Relaxed point defects in Sr4Zn3Si3O13 (P-43n)

Each is one defect in a periodic cell, named by the atoms that it adds and removes. Nearby atoms may have rearranged, and its site needn't be the most stable one. Unless it was free, the lattice is the bulk crystal's, which may come from another functional.

One interstitial O atom (O53Si12Sr16Zn12), relaxed in r2SCAN with the lattice free:
93
Lattice="9.1044 9.0294 -0.0971 9.1031 -0.0957 9.0278 0.0415 -8.9744 -8.9737" pbc="T T T"
Sr 7.688 -1.494 -7.858
Sr 1.285 -7.46 -7.512
Sr 3.113 -3.209 -6.131
Sr 6.301 -5.893 -5.827
O 7.734 -0.963 -5.462
O 5.319 -3.744 -5.225
O 10.815 1.282 -5.174
Si 6.842 0.131 -4.65
Zn 9.274 2.31 -4.586
Zn 8.94 -2.232 -4.537
Si 11.387 -0.091 -4.477
O 4.479 -4.659 -4.397
O 7.65 1.446 -4.091
O 10.267 -1.044 -3.783
O 6.292 -0.58 -3.276
Sr 3.12 -6.176 -3.164
O 8.225 -3.476 -3.202
O 12.233 0.461 -3.182
O 9.907 3.424 -3.161
Sr 5.885 -2.977 -2.977
Zn 4.728 0.015 -2.285
Zn 13.867 -0.003 -2.302
Si 9.039 4.547 -2.337
Si 9.068 -4.5 -2.245
Sr 7.75 -7.787 -1.572
Sr 7.728 1.271 -1.642
O 13.263 -1.652 -1.508
O 10.119 5.422 -1.468
O 10.124 -3.628 -1.351
O 4.132 -1.624 -1.445
Sr 1.669 -1.255 -1.41
Sr 10.801 -1.293 -1.414
O 7.984 3.684 -1.426
O 8.003 -5.372 -1.349
O 5.353 1.425 -1.158
O 14.474 1.436 -1.192
O 12.542 3.167 -0.903
O 5.996 -3.121 -0.512
Zn 11.411 4.599 -0.278
Zn 11.432 -4.481 -0.208
Si 13.806 -2.283 -0.096
O 9.153 -0.011 -0.087
Si 13.605 2.242 -0.057
Si 4.694 -2.257 -0.041
Si 4.483 2.249 -0.041
Zn 6.845 4.309 0.001
Zn 6.868 -4.744 0.081
O 12.5 -3.015 0.53
O 12.524 6.002 0.504
O 5.568 3.108 0.832
O 14.675 3.11 0.826
O 12.746 1.269 0.939
O 14.396 -1.247 1.002
O 3.613 1.295 0.969
O 5.278 -1.228 1.067
Sr 7.679 -1.57 1.171
O 10.576 3.958 1.343
O 8.022 5.102 1.339
O 10.566 -5.088 1.414
Sr 10.383 1.493 1.44
O 7.994 -3.955 1.466
Zn 4.359 -0.005 2.246
Zn 13.494 -0.034 2.206
Si 9.255 4.459 2.163
Si 9.254 -4.597 2.257
O 17.788 3.033 2.794
O 8.679 3.064 2.804
Sr 12.218 5.671 2.888
Sr 15.332 3.064 3.178
O 9.814 5.573 3.2
O 9.819 -3.479 3.285
O 12.176 -0.917 3.389
O 14.8 0.695 3.426
O 12.204 8.087 3.363
O 5.668 0.723 3.464
O 7.679 -1.068 3.58
O 10.794 1.254 3.871
Si 6.817 0.05 4.398
O 13.694 4.412 4.434
Zn 8.923 -2.294 4.518
Zn 9.258 2.269 4.476
Si 11.359 -0.124 4.555
O 7.653 1.35 4.951
O 10.238 -1.079 5.253
Sr 12.279 2.858 5.716
O 17.289 5.464 5.727
O 15.372 8.36 5.671
O 12.232 0.412 5.835
O 9.911 3.374 5.895
Sr 14.917 5.928 5.948
O 12.539 3.086 8.131
O 15.045 5.801 8.406
O 9.125 -0.092 8.963
